Relaxed structures: Fm-3m Na2Se(110) on Fm-3m LaN(100)

4 cells of Na2Se(110) on 9 of LaN(100), with [1-11] along [011]; the film is strained by +2.0% and −3.8% in the plane and +0.8% along its normal. The learned potential PET-MAD placed the film on the substrate, for up to three pairs of terminations. DFT then relaxed up to 6 Å on each side of the interface, with the rest of the substrate held and the rest of the film rigid, and the same atoms of each slab alone.

The interface (81 La, 81 N, 64 Na and 32 Se atoms), relaxed in r2SCAN+rVV10:
258
Lattice="-11.2218 0 0 -3.7406 -11.2218 0 0 0 53.76" pbc="T T F"
La -14.96 -11.219 6.583
La -11.22 -11.219 6.583
La -7.479 -11.219 6.583
La -11.22 -7.479 6.583
La -7.479 -7.479 6.583
La -3.738 -7.479 6.583
La -11.22 -3.738 6.583
La -7.479 -3.738 6.583
La -3.738 -3.738 6.583
N -13.098 -9.364 6.676
N -9.358 -9.364 6.676
N -5.617 -9.364 6.676
N -9.358 -5.623 6.676
N -5.617 -5.623 6.676
N -1.877 -5.623 6.676
N -9.358 -1.883 6.676
N -5.617 -1.883 6.676
N -1.877 -1.883 6.676
N -11.226 -11.219 9.028
N -7.485 -11.219 9.028
N -3.744 -11.219 9.028
N -11.226 -7.478 9.028
N -7.485 -7.478 9.028
N -3.744 -7.478 9.028
N -11.226 -3.738 9.028
N -7.485 -3.738 9.028
N -3.744 -3.738 9.028
La -13.089 -9.351 9.109
La -9.349 -9.351 9.109
La -5.608 -9.351 9.109
La -13.089 -5.611 9.109
La -9.349 -5.611 9.109
La -5.608 -5.611 9.109
La -9.349 -1.87 9.109
La -5.608 -1.87 9.109
La -1.867 -1.87 9.109
N -13.092 -9.351 11.704
N -9.351 -9.351 11.704
N -5.611 -9.351 11.704
La -11.222 -7.481 11.704
La -7.481 -7.481 11.704
La -3.741 -7.481 11.704
N -9.351 -5.611 11.704
N -5.611 -5.611 11.704
N -1.87 -5.611 11.704
La -11.222 -3.741 11.704
La -7.481 -3.741 11.704
La -3.741 -3.741 11.704
N -9.351 -1.87 11.704
N -5.611 -1.87 11.704
N -1.87 -1.87 11.704
La -7.481 0 11.704
La -3.741 0 11.704
La 0 0 11.704
La -13.092 -9.351 14.349
La -9.351 -9.351 14.349
La -5.611 -9.351 14.349
N -11.222 -7.481 14.349
N -7.481 -7.481 14.349
N -3.741 -7.481 14.349
La -9.351 -5.611 14.349
La -5.611 -5.611 14.349
La -1.87 -5.611 14.349
N -11.222 -3.741 14.349
N -7.481 -3.741 14.349
N -3.741 -3.741 14.349
La -9.351 -1.87 14.349
La -5.611 -1.87 14.349
La -1.87 -1.87 14.349
N -7.481 0 14.349
N -3.741 0 14.349
N 0 0 14.349
N -13.092 -9.351 16.994
N -9.351 -9.351 16.994
N -5.611 -9.351 16.994
La -11.222 -7.481 16.994
La -7.481 -7.481 16.994
La -3.741 -7.481 16.994
N -9.351 -5.611 16.994
N -5.611 -5.611 16.994
N -1.87 -5.611 16.994
La -11.222 -3.741 16.994
La -7.481 -3.741 16.994
La -3.741 -3.741 16.994
N -9.351 -1.87 16.994
N -5.611 -1.87 16.994
N -1.87 -1.87 16.994
La -7.481 0 16.994
La -3.741 0 16.994
La 0 0 16.994
La -13.092 -9.351 19.639
La -9.351 -9.351 19.639
La -5.611 -9.351 19.639
N -11.222 -7.481 19.639
N -7.481 -7.481 19.639
N -3.741 -7.481 19.639
La -9.351 -5.611 19.639
La -5.611 -5.611 19.639
La -1.87 -5.611 19.639
N -11.222 -3.741 19.639
N -7.481 -3.741 19.639
N -3.741 -3.741 19.639
La -9.351 -1.87 19.639
La -5.611 -1.87 19.639
La -1.87 -1.87 19.639
N -7.481 0 19.639
N -3.741 0 19.639
N 0 0 19.639
N -13.092 -9.351 22.284
N -9.351 -9.351 22.284
N -5.611 -9.351 22.284
La -11.222 -7.481 22.284
La -7.481 -7.481 22.284
La -3.741 -7.481 22.284
N -9.351 -5.611 22.284
N -5.611 -5.611 22.284
N -1.87 -5.611 22.284
La -11.222 -3.741 22.284
La -7.481 -3.741 22.284
La -3.741 -3.741 22.284
N -9.351 -1.87 22.284
N -5.611 -1.87 22.284
N -1.87 -1.87 22.284
La -7.481 0 22.284
La -3.741 0 22.284
La 0 0 22.284
La -9.333 -9.351 24.944
La -5.605 -9.37 24.941
La -5.604 -5.594 24.935
N -7.496 -3.744 24.937
La -5.6 -1.864 24.945
N -3.762 -0.04 24.92
La -13.074 -9.316 24.974
N -11.215 -7.458 25.017
N -7.469 -7.465 25.033
N -3.756 -7.526 25.001
La -13.076 -5.625 24.956
La -9.33 -5.581 24.968
N -3.721 -3.729 25.034
La -9.335 -1.878 24.96
La -1.866 -1.841 24.953
N -14.943 -11.196 25.06
N -11.223 -11.202 25.084
N -11.23 -3.749 25.084
N -5.844 -9.486 27.33
N -2.152 -5.697 27.337
N -5.649 -2.022 27.347
N -12.92 -9.364 27.442
N -9.447 -9.356 27.361
La -7.442 -7.478 27.429
N -9.22 -5.693 27.409
N -5.609 -5.614 27.369
La -3.714 -3.747 27.443
N -9.568 -1.887 27.352
N -1.782 -1.862 27.398
La -14.934 -11.208 27.497
La -11.193 -11.174 27.471
La -11.16 -7.451 27.549
La -3.751 -7.454 27.54
La -11.215 -3.679 27.517
La -7.472 -11.22 27.602
La -7.423 -3.725 27.597
Na -12.561 -8.874 30.317
Na -8.798 -5.801 30.255
Na -6.834 -8.909 30.614
Se -4.067 -8.766 30.62
Na -3.074 -6.002 30.588
Se -11.541 -5.902 30.573
Na -5.04 -2.992 30.59
Se -7.804 -3.115 30.732
Na -1.311 -0.347 30.676
Na -10.545 -3.187 30.827
Se -4.061 -0.333 30.771
Na -6.802 -0.481 30.859
Se -11.571 -10.121 32.934
Na -10.668 -7.327 32.876
Se -7.819 -7.332 32.867
Na -4.969 -7.332 32.949
Se -4.072 -4.534 32.91
Na -14.4 -10.11 32.975
Na -8.707 -10.078 33.037
Na -12.455 -4.563 32.981
Na -6.935 -4.588 32.968
Na -3.183 -1.768 33.046
Se -11.559 -1.718 32.998
Na -8.715 -1.695 33.064
Na -12.455 -8.735 35.382
Na -6.918 -8.742 35.382
Se -4.076 -8.741 35.382
Se -11.557 -5.935 35.382
Na -8.715 -5.929 35.382
Na -3.178 -5.937 35.382
Na -10.659 -3.132 35.382
Se -7.817 -3.13 35.382
Na -4.974 -3.124 35.382
Na -6.918 -0.326 35.382
Se -4.076 -0.325 35.382
Na -1.233 -0.318 35.382
Na -14.399 -10.145 37.781
Se -11.557 -10.144 37.781
Na -8.715 -10.138 37.782
Na -10.659 -7.34 37.781
Se -7.817 -7.338 37.781
Na -4.974 -7.332 37.782
Na -12.455 -4.527 37.782
Na -6.918 -4.534 37.781
Se -4.076 -4.533 37.781
Se -11.557 -1.727 37.781
Na -8.715 -1.721 37.782
Na -3.177 -1.729 37.781
Na -12.455 -8.735 40.181
Na -6.918 -8.742 40.18
Se -4.076 -8.741 40.181
Se -11.557 -5.935 40.181
Na -8.715 -5.929 40.181
Na -3.178 -5.937 40.18
Na -10.659 -3.132 40.18
Se -7.817 -3.13 40.181
Na -4.974 -3.124 40.181
Na -6.918 -0.326 40.18
Se -4.076 -0.325 40.181
Na -1.233 -0.318 40.181
Na -14.399 -10.145 42.579
Se -11.557 -10.144 42.58
Na -8.715 -10.138 42.58
Na -10.659 -7.34 42.579
Se -7.817 -7.338 42.58
Na -4.974 -7.332 42.58
Na -12.455 -4.527 42.58
Na -6.918 -4.534 42.579
Se -4.076 -4.533 42.58
Se -11.557 -1.727 42.58
Na -8.715 -1.721 42.58
Na -3.177 -1.729 42.579
Na -12.45 -8.754 44.958
Na -6.922 -8.728 44.954
Se -4.075 -8.742 45.042
Se -11.556 -5.936 45.042
Na -8.71 -5.948 44.958
Na -3.182 -5.922 44.954
Na -10.663 -3.117 44.954
Se -7.816 -3.131 45.042
Na -4.969 -3.143 44.958
Na -6.922 -0.312 44.954
Se -4.075 -0.326 45.042
Na -1.229 -0.337 44.958
Na -14.339 -10.288 47.307
Se -11.551 -10.146 47.304
Na -8.759 -10.004 47.317
Na -10.598 -7.482 47.307
Se -7.81 -7.341 47.304
Na -5.019 -7.198 47.317
Na -6.858 -4.677 47.307
Se -4.07 -4.535 47.304
Na -12.5 -4.393 47.317
Na -3.117 -1.871 47.307
Se -11.551 -1.73 47.304
Na -8.759 -1.587 47.317

The strained slab of Fm-3m Na2Se(110) alone (64 Na and 32 Se atoms), relaxed in r2SCAN+rVV10:
96
Lattice="-11.2218 0 0 -3.7406 -11.2218 0 0 0 30.24" pbc="T T F"
Na -6.855 -8.876 6.799
Se -4.068 -8.732 6.799
Na -12.5 -8.587 6.79
Na -3.117 -6.072 6.799
Se -11.55 -5.926 6.8
Na -8.76 -5.78 6.786
Na -10.598 -3.265 6.804
Se -7.81 -3.121 6.8
Na -5.021 -2.975 6.79
Na -6.859 -0.46 6.797
Se -4.07 -0.314 6.796
Na -1.278 -0.171 6.787
Na -14.4 -10.126 9.147
Se -11.555 -10.134 9.068
Na -8.711 -10.142 9.143
Na -10.657 -7.32 9.146
Se -7.814 -7.329 9.066
Na -4.971 -7.333 9.144
Na -12.454 -4.529 9.146
Na -6.92 -4.515 9.147
Se -4.075 -4.522 9.066
Se -11.556 -1.717 9.069
Na -8.711 -1.721 9.145
Na -3.178 -1.704 9.144
Na -12.455 -8.725 11.52
Na -6.918 -8.733 11.519
Se -4.076 -8.731 11.52
Se -11.558 -5.926 11.52
Na -8.715 -5.92 11.52
Na -3.178 -5.927 11.519
Na -10.659 -3.122 11.519
Se -7.817 -3.12 11.52
Na -4.974 -3.114 11.52
Na -6.918 -0.316 11.519
Se -4.076 -0.315 11.52
Na -1.234 -0.309 11.52
Na -14.399 -10.135 13.919
Se -11.558 -10.134 13.919
Na -8.715 -10.128 13.919
Na -10.659 -7.33 13.919
Se -7.817 -7.328 13.919
Na -4.974 -7.322 13.919
Na -12.455 -4.517 13.919
Na -6.918 -4.524 13.919
Se -4.076 -4.523 13.919
Se -11.558 -1.717 13.919
Na -8.715 -1.712 13.919
Na -3.178 -1.719 13.919
Na -12.455 -8.725 16.319
Na -6.918 -8.733 16.318
Se -4.076 -8.731 16.318
Se -11.558 -5.926 16.318
Na -8.715 -5.92 16.319
Na -3.178 -5.927 16.318
Na -10.659 -3.122 16.318
Se -7.817 -3.12 16.318
Na -4.974 -3.114 16.319
Na -6.918 -0.316 16.318
Se -4.076 -0.315 16.318
Na -1.234 -0.309 16.319
Na -14.399 -10.135 18.717
Se -11.558 -10.134 18.718
Na -8.715 -10.128 18.718
Na -10.659 -7.33 18.717
Se -7.817 -7.328 18.718
Na -4.974 -7.322 18.718
Na -12.455 -4.517 18.718
Na -6.918 -4.524 18.717
Se -4.076 -4.523 18.718
Se -11.558 -1.717 18.718
Na -8.715 -1.712 18.718
Na -3.178 -1.719 18.717
Na -12.451 -8.744 21.095
Na -6.923 -8.718 21.092
Na -8.71 -5.938 21.095
Na -3.182 -5.913 21.092
Na -10.663 -3.107 21.092
Na -4.969 -3.133 21.095
Na -6.923 -0.302 21.092
Na -1.229 -0.327 21.095
Se -4.075 -8.732 21.179
Se -11.556 -5.927 21.179
Se -7.816 -3.121 21.179
Se -4.075 -0.316 21.179
Na -14.339 -10.278 23.445
Se -11.551 -10.136 23.442
Na -10.599 -7.472 23.445
Se -7.81 -7.331 23.442
Na -6.858 -4.667 23.445
Se -4.07 -4.526 23.442
Na -3.118 -1.862 23.445
Se -11.551 -1.72 23.442
Na -8.76 -9.994 23.455
Na -5.019 -7.188 23.455
Na -12.5 -4.383 23.455
Na -8.76 -1.577 23.455
